Relaxed surfaces of Nb6I13F (C2221)

Miller indices refer to the conventional cell with roughly a = 15.2 Å, b = 14.7 Å, c = 12.3 Å. A slab's termination, or an adsorbate's site, needn't be the most stable one. Unless it was free, the lattice is the bulk crystal's, which may come from another functional.

A (010) slab (4 F, 52 I and 24 Nb atoms), relaxed in r2SCAN+rVV10:
80
Lattice="12.2459 0 0 0 15.3374 0 0 0 28.8582" pbc="T T F"
I 0.149 1.944 7.366
I 0.158 5.741 7.445
I 5.965 9.597 7.445
I 5.973 13.393 7.366
I 3.061 0 8.61
I 3.313 3.849 8.743
I 2.81 11.488 8.743
I 3.061 7.669 8.863
Nb 11.326 3.784 9.21
Nb 7.043 11.554 9.21
I 9.221 5.687 9.325
I 9.148 9.651 9.325
I 9.192 1.953 9.351
I 9.177 13.384 9.351
Nb 1.349 2.227 9.909
Nb 4.774 13.11 9.909
Nb 1.288 5.398 9.981
Nb 4.835 9.939 9.981
I 6.12 0.081 10.746
F 12.241 6.86 10.733
F 6.127 8.478 10.733
I 0.003 15.256 10.746
Nb 10.957 5.397 11.485
Nb 7.412 9.94 11.485
Nb 10.899 2.227 11.561
Nb 7.47 13.111 11.561
I 3.039 1.951 12.122
I 3.004 5.698 12.141
I 3.119 9.64 12.141
I 3.084 13.387 12.122
Nb 0.921 3.787 12.262
Nb 5.202 11.55 12.262
I 9.184 7.669 12.621
I 8.927 3.849 12.729
I 9.442 11.488 12.729
I 9.184 0 12.868
I 12.085 5.738 14.016
I 6.284 9.6 14.016
I 12.093 1.955 14.099
I 6.275 13.382 14.099
I 5.962 1.931 14.842
I 5.97 5.714 14.759
I 0.152 9.624 14.759
I 0.161 13.407 14.842
I 3.061 7.669 15.99
I 2.804 3.82 16.129
I 3.319 11.518 16.129
I 3.061 0 16.237
Nb 7.044 3.882 16.596
Nb 11.325 11.456 16.596
I 9.127 1.971 16.717
I 9.161 5.718 16.736
I 9.207 9.619 16.736
I 9.242 13.366 16.717
Nb 4.776 5.442 17.297
Nb 1.347 9.895 17.297
Nb 4.834 2.271 17.373
Nb 1.289 13.066 17.373
F 6.119 0.809 18.125
I 12.243 7.587 18.112
I 6.126 7.75 18.112
F 0.004 14.528 18.125
Nb 7.411 2.271 18.878
Nb 7.472 5.442 18.949
Nb 10.897 9.896 18.949
Nb 10.958 13.067 18.878
I 3.098 1.982 19.533
I 3.069 5.715 19.507
I 3.054 9.622 19.507
I 3.025 13.355 19.533
Nb 5.203 3.885 19.648
Nb 0.92 11.452 19.648
I 9.184 0 19.995
I 9.436 3.819 20.115
I 8.933 11.518 20.115
I 9.184 7.669 20.248
I 6.281 1.928 21.413
I 12.088 13.409 21.413
I 6.272 5.725 21.492
I 12.096 9.613 21.492

A (021) slab (4 F, 52 I and 24 Nb atoms), relaxed in r2SCAN+rVV10 with the first 41 atoms held:
80
Lattice="15.3374 0 0 7.6687 14.285 0 0 0 30.4632" pbc="T T F"
Nb 17.563 7.449 11.951
Nb 5.399 7.465 12.041
Nb 19.123 9.753 12.524
I 9.603 1.106 12.942
I 9.638 4.789 12.944
I 13.388 4.826 12.946
I 13.389 1.073 13.01
I 5.699 4.874 12.994
I 17.286 4.854 12.963
F 6.864 8.172 13.352
I 15.249 8.172 13.352
I 5.72 0.987 13.695
I 17.286 11.491 13.742
I 21.036 11.471 13.71
I 1.934 0.954 13.763
I 13.388 11.519 13.758
I 9.638 11.556 13.761
Nb 3.786 6.592 14.18
Nb 5.399 8.88 14.663
Nb 11.552 13.41 14.721
Nb 17.563 8.896 14.754
I 11.517 2.576 16.242
I 5.734 6.606 16.245
I 7.669 2.86 16.251
I 17.286 6.561 16.306
Nb 2.27 0.626 16.514
Nb 5.443 0.713 16.486
I 15.337 2.739 16.452
I 3.82 3.002 16.498
I 11.489 9.556 16.512
Nb 13.111 11.845 16.525
Nb 9.938 11.932 16.496
F 8.474 13.421 16.505
I 15.425 13.421 16.505
I 7.669 9.818 16.558
I 9.618 5.996 16.704
I 13.403 5.952 16.765
I 15.337 9.697 16.759
I 19.186 9.982 16.768
Nb 9.895 3.662 18.257
Nb 11.552 13.433 18.289
I 13.415 4.747 7.388
I 13.366 0.937 7.485
I 9.57 1.128 7.456
I 9.615 4.827 7.456
Nb 11.524 2.935 8.383
I 3.863 6.377 9.936
I 15.378 6.554 9.947
Nb 12.944 1.413 10.226
Nb 9.835 1.498 10.209
I 15.406 2.735 10.196
F 8.461 3.054 10.214
Nb 9.963 4.479 10.21
Nb 13.12 4.464 10.185
I 7.718 6.581 10.189
I 11.56 6.797 10.196
I 19.087 13.366 10.237
I 15.161 14.073 10.232
I 5.734 9.742 10.447
I 17.258 9.774 10.4
Nb 11.529 2.955 12.026
Nb 13.067 3.623 18.296
Nb 11.502 5.957 18.82
I 13.325 0.989 19.209
I 9.586 11.614 19.247
I 1.971 1.01 19.257
I 5.71 1.057 19.258
I 9.585 1.053 19.25
I 13.387 11.567 19.324
F 14.561 4.28 19.605
I 7.653 4.455 19.72
I 13.606 7.544 20.045
I 9.757 7.714 20.099
Nb 11.477 2.731 20.46
Nb 13.065 4.952 20.879
Nb 9.989 5.106 21.124
I 13.562 2.725 22.481
I 9.711 2.742 22.631
I 8.041 6.106 23.056
I 11.814 6.086 23.097

A (111) slab (4 F, 52 I and 24 Nb atoms), relaxed in r2SCAN+rVV10 with the first 26 atoms held:
80
Lattice="10.6258 0 0 0.4432 16.2072 0 0 0 30.2396" pbc="T T F"
I 6.023 3.998 12.208
Nb 5.76 1.178 12.365
Nb 8.505 0.563 12.534
F 5.672 15.393 12.705
I 9.728 3.065 12.879
I 10.119 6.885 13.172
Nb 1.737 8.556 13.293
I 10.637 10.759 13.352
I 8.762 14.241 13.811
I 3.29 6.325 14.031
I 3.333 2.033 14.095
I 3.716 10.227 14.37
I 7.033 1.332 14.828
I 7.824 9.016 15.412
I 0.51 0.158 15.878
I 0.977 4.014 16.261
I 1.035 8.228 16.296
I 6.449 12.362 16.415
I 4.633 15.828 16.953
Nb 2.485 1.809 17.07
I 10.246 11.591 17.091
I 5.106 7.349 17.386
F 4.067 3.082 17.558
Nb 6.396 9.853 17.678
Nb 9.15 9.136 17.874
I 8.787 6.361 18.07
I 8.296 15.934 7.386
I 1.023 7.198 7.812
I 1.524 11.014 8.203
I 1.328 15.065 8.24
I 6.466 3.1 8.381
I 4.704 6.722 8.854
I 10.26 2.284 9.053
Nb 2.889 8.805 9.178
I 5.533 14.303 9.361
F 4.495 10.061 9.575
Nb 6.417 0.587 9.657
I 8.77 5.62 9.918
Nb 9.626 16.036 9.851
I 9.277 9.295 10.138
I 9.207 13.276 10.092
I 3.781 1.345 10.403
Nb 0.618 7.334 10.629
Nb 8.023 2.675 10.696
I 1.952 4.874 10.821
Nb 1.209 10.128 10.927
Nb 3.387 7.205 11.379
I 2.705 12.465 11.394
Nb 7.249 14.726 11.513
Nb 3.974 10.004 11.601
I 0.918 15.917 11.894
I 5.98 8.096 12.045
I 6.384 11.805 12.181
I 8.724 14.901 18.033
I 8.822 2.347 18.206
I 3.764 10.613 18.372
Nb 0.171 0.387 18.671
Nb 7.989 11.943 18.741
Nb 0.757 3.189 18.932
I 1.897 14.117 18.916
Nb 2.951 0.211 19.406
I 2.288 5.506 19.374
Nb 6.808 7.774 19.525
Nb 3.535 3.023 19.565
I 0.455 8.989 19.914
I 5.535 1.127 20.066
I 5.957 4.818 20.131
I 5.968 13.233 20.223
Nb 5.68 10.408 20.379
Nb 8.475 9.814 20.546
F 5.214 8.387 20.683
I 9.707 12.316 20.923
Nb 1.354 1.65 21.175
I 9.705 0.031 21.29
I 10.2 3.812 21.44
I 8.295 7.275 21.837
I 3.343 10.92 22.044
I 3.227 15.635 22.141
I 3.261 3.263 22.413
I 6.984 10.563 22.834

A (110) slab (4 F, 52 I and 24 Nb atoms), relaxed in r2SCAN+rVV10:
80
Lattice="10.6258 0 0 0 12.2459 0 0 0 38.1672" pbc="T T F"
I 6.511 0.267 7.364
I 10.232 0.135 8.394
I 7.858 9.224 8.774
Nb 7.97 1.292 9.547
I 6.055 3.324 9.678
Nb 6.375 11.297 9.942
I 3.773 0.15 10.031
I 0.851 9.16 9.971
Nb 9.166 10.912 10.609
I 9.733 3.09 10.787
I 5.091 9.22 11.367
Nb 5.767 1.262 11.654
Nb 8.535 0.959 12.25
I 0.472 12.107 12.259
I 3.343 3.02 12.41
I 8.768 8.95 12.561
I 1.027 5.977 12.723
Nb 6.81 10.952 12.726
F 5.222 12.227 13.196
I 7.008 3 13.441
I 2.267 9.125 14.124
F 4.078 6.105 14.338
Nb 2.492 4.829 14.796
I 8.29 12.069 14.826
I 0.509 2.801 14.974
I 5.957 9.167 15.119
I 8.828 5.973 15.286
Nb 0.799 7.042 15.348
Nb 3.537 7.399 15.886
I 4.187 3.096 16.153
I 10.196 9.158 16.729
Nb 0.148 4.776 16.937
I 8.263 3.056 17.545
I 5.528 6.264 17.482
Nb 2.9 5.188 17.559
I 3.274 9.427 17.853
I 6.007 0.136 18.013
Nb 1.294 7.458 18.131
I 1.467 3.075 18.726
I 9.805 12.242 19.035
I 9.674 6.119 19.132
I 7.386 9.197 19.441
Nb 7.559 1.335 20.036
I 2.846 6.259 20.154
I 5.579 3.304 20.314
I 0.59 9.179 20.623
Nb 5.953 11.311 20.608
I 3.325 0.141 20.685
Nb 8.705 10.899 21.231
I 9.282 3.035 21.439
I 4.666 9.219 22.014
Nb 5.316 1.276 22.281
Nb 8.054 0.919 22.819
I 0.025 12.095 22.881
I 2.896 3.044 23.048
I 8.345 8.924 23.194
I 0.563 5.947 23.341
Nb 6.362 10.952 23.371
F 4.775 12.228 23.829
I 6.586 3.002 24.044
I 1.845 9.123 24.726
F 3.631 6.104 24.971
Nb 2.043 4.829 25.441
I 7.826 12.1 25.444
I 0.086 2.827 25.606
I 5.51 9.143 25.757
I 8.381 5.984 25.909
Nb 0.318 7.082 25.918
Nb 3.087 7.384 26.513
I 3.762 3.097 26.8
I 9.746 9.213 27.38
Nb 10.313 4.789 27.558
I 5.08 6.273 28.136
I 8.002 3.037 28.196
Nb 2.478 5.174 28.225
I 2.798 9.447 28.489
Nb 0.883 7.415 28.621
I 0.995 3.101 29.394
I 9.247 6.258 29.773
I 2.342 6.39 30.804

A (011) slab (6 F, 78 I and 36 Nb atoms), relaxed in r2SCAN+rVV10 with the first 70 atoms held:
120
Lattice="15.3374 0 0 0 19.1405 0 0 0 31.8334" pbc="T T F"
I 11.517 5.516 12.096
I 7.669 5.782 12.198
I 0 5.601 12.348
I 3.82 5.834 12.478
I 5.699 14.749 12.636
Nb 5.399 11.989 12.682
I 1.949 14.757 12.672
I 9.638 14.812 12.711
I 13.388 14.778 12.697
Nb 2.226 11.974 12.772
Nb 3.883 1.605 12.899
I 1.934 18.703 13.201
I 5.72 18.65 13.254
I 5.734 9.32 13.426
I 1.949 9.258 13.469
I 13.403 8.532 13.702
I 9.618 8.593 13.659
I 9.603 18.289 13.926
I 13.389 18.342 13.873
Nb 11.552 16.246 14.228
I 1.97 3.04 14.416
I 5.72 3.073 14.431
Nb 9.895 5.878 14.355
Nb 13.068 5.863 14.446
I 9.618 3.094 14.456
I 13.368 3.103 14.492
I 11.489 12.018 14.65
I 7.669 12.25 14.78
I 0 12.07 14.93
I 3.849 12.336 15.032
Nb 13.111 14.174 15.416
Nb 9.938 14.266 15.417
Nb 11.454 7.864 15.656
I 7.581 6.099 15.917
F 14.532 6.099 15.917
I 0.088 15.67 15.917
F 8.474 15.67 15.917
Nb 11.454 4.334 16.178
Nb 9.938 17.073 16.416
Nb 13.111 17.165 16.418
I 3.849 19.003 16.802
I 0 0.129 16.904
I 7.669 19.089 17.054
I 11.489 0.181 17.183
I 13.368 9.096 17.341
Nb 13.068 6.336 17.388
I 5.72 9.125 17.402
I 9.618 9.104 17.377
I 1.97 9.159 17.417
Nb 9.895 6.321 17.478
Nb 11.552 15.093 17.605
I 9.603 13.05 17.907
I 13.389 12.997 17.96
I 13.403 3.667 18.132
I 9.618 3.605 18.175
I 1.949 2.941 18.365
I 5.734 2.879 18.408
I 1.934 12.636 18.632
I 5.72 12.689 18.579
Nb 3.883 10.594 18.934
Nb 2.226 0.225 19.061
I 9.638 16.527 19.122
I 13.388 16.561 19.137
Nb 5.399 0.21 19.152
I 1.949 16.582 19.162
I 5.699 16.59 19.198
I 3.82 6.365 19.356
I 0 6.597 19.486
I 7.669 6.417 19.636
I 11.517 6.683 19.738
I 3.916 11.188 7.355
I 5.736 1.203 7.994
I 1.942 1.334 8.014
I 1.901 14.176 8.877
I 5.83 14.161 8.949
I 1.921 4.81 9.216
I 5.729 4.825 9.153
Nb 3.868 2.753 9.518
I 1.962 8.746 9.669
Nb 2.358 11.527 9.703
I 5.867 8.836 9.758
Nb 5.333 11.558 9.81
I 3.807 17.647 9.977
I 15.217 18.254 10.177
Nb 5.318 0.734 10.735
Nb 2.184 0.782 10.737
Nb 3.777 13.533 10.948
I 15.273 11.687 11.093
I 7.75 2.049 11.16
F 0.792 2.238 11.243
F 6.852 11.781 11.197
Nb 3.801 9.977 11.475
Nb 2.264 3.612 11.722
Nb 5.449 3.66 11.709
Nb 5.455 8.544 20.134
Nb 2.27 8.602 20.123
Nb 3.809 2.243 20.358
F 6.868 0.422 20.61
F 0.782 9.955 20.572
I 15.301 0.505 20.672
I 7.74 10.065 20.667
Nb 3.791 17.78 20.891
Nb 2.17 11.428 21.103
Nb 5.432 11.583 21.137
I 15.149 13.05 21.618
I 7.493 13.642 21.755
I 3.703 13.677 21.858
Nb 5.348 0.637 22.019
I 5.883 3.365 22.045
I 2.031 3.491 22.103
Nb 2.272 0.694 22.249
Nb 3.869 9.464 22.317
I 1.929 7.406 22.617
I 5.712 7.371 22.68
I 5.84 17.17 22.83
I 1.97 17.125 22.912
I 1.922 10.872 23.813
I 5.689 10.968 23.853
I 0.282 1.032 24.357
I 4.055 1.009 24.458

A (001) slab (2 F, 26 I and 12 Nb atoms), relaxed in r2SCAN+rVV10 with the first 14 atoms held:
40
Lattice="10.6258 0 0 -0.4432 10.6166 0 0 0 27.5228" pbc="T T F"
Nb 3.344 9.096 11.628
Nb 2.928 6.331 11.982
Nb 0.59 8.478 12.042
I 6.466 1.223 13.513
I 4.633 7.676 13.712
I 1.915 10.26 13.745
I 10.171 2.341 13.778
I 3.776 3.937 13.761
I 7.476 4.949 13.811
I 8.705 9.076 13.761
I 0.953 6.512 14.01
Nb 8.446 0.943 15.481
Nb 6.204 3.189 15.541
Nb 8.948 3.72 15.894
I 3.743 9.327 7.384
I 0.004 8.275 7.616
I 2.707 5.588 7.729
I 6.347 6.332 8.042
Nb 4.041 7.356 9.437
Nb 1.794 9.521 9.383
Nb 1.22 6.85 9.77
I 3.694 1.065 10.425
I 10.596 0.072 10.562
I 5.955 9.041 10.557
F 4.506 5.822 10.774
I 9.264 6.85 10.83
I 1.386 4.254 10.893
I 4.196 1.607 16.676
I 6.418 9.563 16.7
F 5.685 4.776 16.798
I -0.423 10.579 16.903
I 0.887 3.807 17.013
I 8.706 6.388 16.991
Nb 6.806 1.546 17.764
Nb 7.274 4.246 18.032
Nb 9.578 2.185 18.236
I 5.439 3.11 19.78
I 8.191 0.415 19.925
I 1.2 1.599 20.04
I 9.104 4.258 20.142

A (010) slab with CO added as an adsorbate (1 C, 4 F, 52 I, 24 Nb and 1 O atoms), relaxed in r2SCAN+rVV10 with the first 40 atoms held:
82
Lattice="12.2459 0 0 0 15.3374 0 0 0 28.8582" pbc="T T F"
I 0.15 1.944 6.116
I 5.973 13.393 6.116
I 0.158 5.741 6.195
I 5.965 9.597 6.195
I 3.061 0 7.361
I 3.313 3.849 7.493
I 2.81 11.488 7.493
I 3.061 7.669 7.613
Nb 11.326 3.784 7.96
Nb 7.043 11.554 7.96
I 9.192 1.954 8.101
I 9.221 5.687 8.075
I 9.148 9.651 8.075
I 9.177 13.384 8.101
Nb 1.349 2.227 8.659
Nb 1.288 5.398 8.731
Nb 4.835 9.939 8.731
Nb 4.774 13.11 8.659
I 6.12 0.081 9.496
F 12.241 6.86 9.483
F 6.127 8.478 9.483
I 0.003 15.256 9.496
Nb 10.957 5.397 10.235
Nb 7.412 9.94 10.235
Nb 10.899 2.227 10.311
Nb 7.47 13.111 10.311
I 3.038 1.951 10.872
I 3.004 5.698 10.891
I 3.119 9.64 10.891
I 3.084 13.387 10.872
Nb 0.921 3.787 11.012
Nb 5.202 11.55 11.012
I 9.184 7.669 11.371
I 8.927 3.849 11.479
I 9.442 11.488 11.479
I 9.184 0 11.618
I 12.093 1.955 12.849
I 12.085 5.738 12.766
I 6.284 9.6 12.766
I 6.275 13.382 12.849
I 5.965 5.699 13.476
I 0.159 9.593 13.464
I 5.929 1.914 13.553
I 0.142 13.411 13.551
I 3.06 7.676 14.712
I 2.783 3.821 14.837
I 3.286 11.515 14.854
I 3.008 15.335 14.951
Nb 11.247 11.435 15.21
Nb 7.02 3.854 15.312
I 9.088 1.927 15.43
I 9.19 9.566 15.448
I 9.198 13.341 15.442
I 9.156 5.67 15.456
Nb 4.761 5.429 16.007
Nb 1.303 9.928 16.04
Nb 4.797 2.258 16.08
Nb 1.234 13.007 16.103
F 6.068 0.784 16.832
I 12.242 7.588 16.822
I 6.129 7.722 16.82
F 12.213 14.479 16.849
Nb 7.373 2.234 17.587
Nb 10.923 9.91 17.639
Nb 10.955 12.988 17.582
Nb 7.458 5.407 17.661
I 3.052 1.99 18.236
I 3.055 5.707 18.216
I 3.085 9.568 18.17
I 3.034 13.423 18.187
Nb 5.179 3.867 18.352
Nb 1.026 11.449 18.578
I 9.095 15.272 18.698
I 9.405 3.767 18.833
I 8.924 11.469 18.82
I 9.175 7.631 18.946
I 6.232 1.897 20.119
I 11.993 13.469 20.133
I 6.257 5.697 20.202
I 12.007 9.521 20.211
C 2.149 11.476 20.432
O 2.736 11.49 21.404

A (010) slab with CO added as an adsorbate (1 C, 4 F, 52 I, 24 Nb and 1 O atoms), relaxed in r2SCAN+rVV10 with the first 40 atoms held:
82
Lattice="12.2459 0 0 0 15.3374 0 0 0 28.8582" pbc="T T F"
I 0.15 1.944 6.116
I 5.973 13.393 6.116
I 0.158 5.741 6.195
I 5.965 9.597 6.195
I 3.061 0 7.361
I 3.313 3.849 7.493
I 2.81 11.488 7.493
I 3.061 7.669 7.613
Nb 11.326 3.784 7.96
Nb 7.043 11.554 7.96
I 9.192 1.954 8.101
I 9.221 5.687 8.075
I 9.148 9.651 8.075
I 9.177 13.384 8.101
Nb 1.349 2.227 8.659
Nb 1.288 5.398 8.731
Nb 4.835 9.939 8.731
Nb 4.774 13.11 8.659
I 6.12 0.081 9.496
F 12.241 6.86 9.483
F 6.127 8.478 9.483
I 0.003 15.256 9.496
Nb 10.957 5.397 10.235
Nb 7.412 9.94 10.235
Nb 10.899 2.227 10.311
Nb 7.47 13.111 10.311
I 3.038 1.951 10.872
I 3.004 5.698 10.891
I 3.119 9.64 10.891
I 3.084 13.387 10.872
Nb 0.921 3.787 11.012
Nb 5.202 11.55 11.012
I 9.184 7.669 11.371
I 8.927 3.849 11.479
I 9.442 11.488 11.479
I 9.184 0 11.618
I 12.093 1.955 12.849
I 12.085 5.738 12.766
I 6.284 9.6 12.766
I 6.275 13.382 12.849
I 5.97 5.713 13.508
I 0.16 9.62 13.503
I 5.952 1.93 13.59
I 0.16 13.404 13.586
I 3.07 7.673 14.737
I 2.801 3.825 14.884
I 3.319 11.523 14.878
I 3.05 0.005 14.985
Nb 7.04 3.878 15.343
Nb 11.328 11.449 15.339
I 9.119 1.961 15.458
I 9.163 5.709 15.479
I 9.215 9.607 15.475
I 9.239 13.353 15.453
Nb 4.778 5.443 16.047
Nb 1.351 9.895 16.042
Nb 4.829 2.272 16.123
Nb 1.285 13.067 16.118
F 6.11 0.807 16.871
I 0.005 7.584 16.855
I 6.133 7.747 16.861
F 12.24 14.525 16.867
Nb 7.407 2.265 17.622
Nb 10.952 13.059 17.616
Nb 7.476 5.436 17.694
Nb 10.9 9.889 17.69
I 3.098 1.985 18.287
I 3.078 5.72 18.26
I 3.055 9.627 18.253
I 3.017 13.36 18.279
Nb 5.208 3.885 18.396
Nb 0.916 11.452 18.391
I 9.155 15.315 18.725
I 9.443 3.808 18.852
I 8.93 11.505 18.853
I 9.195 7.658 18.99
I 6.289 1.93 20.16
I 6.286 5.721 20.239
I 12.095 9.612 20.235
I 12.076 13.412 20.152
O 11.261 1.644 21.739
C 10.151 1.603 21.939

A (010) slab (4 F, 52 I and 24 Nb atoms), relaxed in HSE06+D4 with the first 40 atoms held:
80
Lattice="12.2459 0 0 0 15.3374 0 0 0 28.8582" pbc="T T F"
I 0.15 1.944 6.116
I 5.973 13.393 6.116
I 0.158 5.741 6.195
I 5.965 9.597 6.195
I 3.061 0 7.361
I 3.313 3.849 7.493
I 2.81 11.488 7.493
I 3.061 7.669 7.613
Nb 11.326 3.784 7.96
Nb 7.043 11.554 7.96
I 9.192 1.954 8.101
I 9.221 5.687 8.075
I 9.148 9.651 8.075
I 9.177 13.384 8.101
Nb 1.349 2.227 8.659
Nb 1.288 5.398 8.731
Nb 4.835 9.939 8.731
Nb 4.774 13.11 8.659
I 6.12 0.081 9.496
F 12.241 6.86 9.483
F 6.127 8.478 9.483
I 0.003 15.256 9.496
Nb 10.957 5.397 10.235
Nb 7.412 9.94 10.235
Nb 10.899 2.227 10.311
Nb 7.47 13.111 10.311
I 3.038 1.951 10.872
I 3.004 5.698 10.891
I 3.119 9.64 10.891
I 3.084 13.387 10.872
Nb 0.921 3.787 11.012
Nb 5.202 11.55 11.012
I 9.184 7.669 11.371
I 8.927 3.849 11.479
I 9.442 11.488 11.479
I 9.184 0 11.618
I 12.093 1.955 12.849
I 12.085 5.738 12.766
I 6.284 9.6 12.766
I 6.275 13.382 12.849
I 5.93 5.713 13.439
I 0.193 9.625 13.439
I 5.924 1.952 13.517
I 0.199 13.386 13.517
I 3.061 7.669 14.701
I 2.815 3.824 14.835
I 3.308 11.513 14.835
I 3.061 0 14.944
Nb 7.025 3.888 15.233
Nb 11.344 11.449 15.233
I 9.088 1.996 15.342
I 9.281 13.341 15.342
I 9.117 5.723 15.356
I 9.252 9.615 15.356
Nb 4.838 2.287 16.042
Nb 4.781 5.437 15.969
Nb 1.342 9.9 15.969
Nb 1.285 13.05 16.042
F 6.12 0.83 16.775
I 12.241 7.606 16.753
I 6.128 7.732 16.753
F 0.003 14.507 16.775
Nb 7.408 2.29 17.5
Nb 10.96 13.047 17.5
Nb 7.469 5.437 17.564
Nb 10.9 9.901 17.564
I 3.135 2.007 18.204
I 3.109 5.721 18.173
I 3.014 9.617 18.173
I 2.988 13.33 18.204
Nb 5.223 3.895 18.298
Nb 0.9 11.443 18.298
I 9.184 0 18.574
I 9.436 3.827 18.697
I 8.933 11.51 18.697
I 9.184 7.669 18.826
I 6.327 1.96 20.034
I 12.042 13.378 20.034
I 6.319 5.728 20.1
I 12.049 9.61 20.1

A (010) slab with CO added as an adsorbate (1 C, 4 F, 52 I, 24 Nb and 1 O atoms), relaxed in HSE06+D4 with the first 40 atoms held:
82
Lattice="12.2459 0 0 0 15.3374 0 0 0 28.8582" pbc="T T F"
I 0.15 1.944 6.116
I 5.973 13.393 6.116
I 0.158 5.741 6.195
I 5.965 9.597 6.195
I 3.061 0 7.361
I 3.313 3.849 7.493
I 2.81 11.488 7.493
I 3.061 7.669 7.613
Nb 11.326 3.784 7.96
Nb 7.043 11.554 7.96
I 9.192 1.954 8.101
I 9.221 5.687 8.075
I 9.148 9.651 8.075
I 9.177 13.384 8.101
Nb 1.349 2.227 8.659
Nb 1.288 5.398 8.731
Nb 4.835 9.939 8.731
Nb 4.774 13.11 8.659
I 6.12 0.081 9.496
F 12.241 6.86 9.483
F 6.127 8.478 9.483
I 0.003 15.256 9.496
Nb 10.957 5.397 10.235
Nb 7.412 9.94 10.235
Nb 10.899 2.227 10.311
Nb 7.47 13.111 10.311
I 3.038 1.951 10.872
I 3.004 5.698 10.891
I 3.119 9.64 10.891
I 3.084 13.387 10.872
Nb 0.921 3.787 11.012
Nb 5.202 11.55 11.012
I 9.184 7.669 11.371
I 8.927 3.849 11.479
I 9.442 11.488 11.479
I 9.184 0 11.618
I 12.093 1.955 12.849
I 12.085 5.738 12.766
I 6.284 9.6 12.766
I 6.275 13.382 12.849
I 5.919 5.714 13.437
I 0.199 9.612 13.442
I 5.91 1.952 13.518
I 0.203 13.403 13.513
I 3.049 7.683 14.711
I 2.799 3.83 14.834
I 3.041 0.003 14.947
I 3.294 11.515 14.853
Nb 7.014 3.89 15.233
Nb 11.284 11.456 15.153
I 9.077 1.997 15.342
I 9.111 5.721 15.354
I 9.231 9.606 15.37
I 9.259 13.36 15.353
Nb 4.823 2.292 16.041
Nb 4.768 5.441 15.965
Nb 1.305 9.949 16.007
Nb 1.253 13.012 16.062
I 6.12 7.732 16.743
F 6.101 0.832 16.774
I 12.239 7.632 16.772
F 12.241 14.49 16.782
Nb 7.397 2.29 17.499
Nb 10.977 13.011 17.497
Nb 7.46 5.44 17.56
Nb 10.928 9.949 17.555
I 3.044 9.577 18.137
I 3.121 2.02 18.205
I 3.098 5.722 18.17
I 3.016 13.41 18.151
Nb 5.215 3.9 18.296
Nb 1.008 11.463 18.512
I 9.149 15.327 18.566
I 9.422 3.829 18.697
I 8.937 11.514 18.699
I 9.165 7.682 18.812
I 6.316 1.966 20.035
I 11.973 13.464 20.045
I 6.309 5.736 20.095
I 11.964 9.558 20.115
C 2.105 11.481 20.387
O 2.672 11.492 21.364
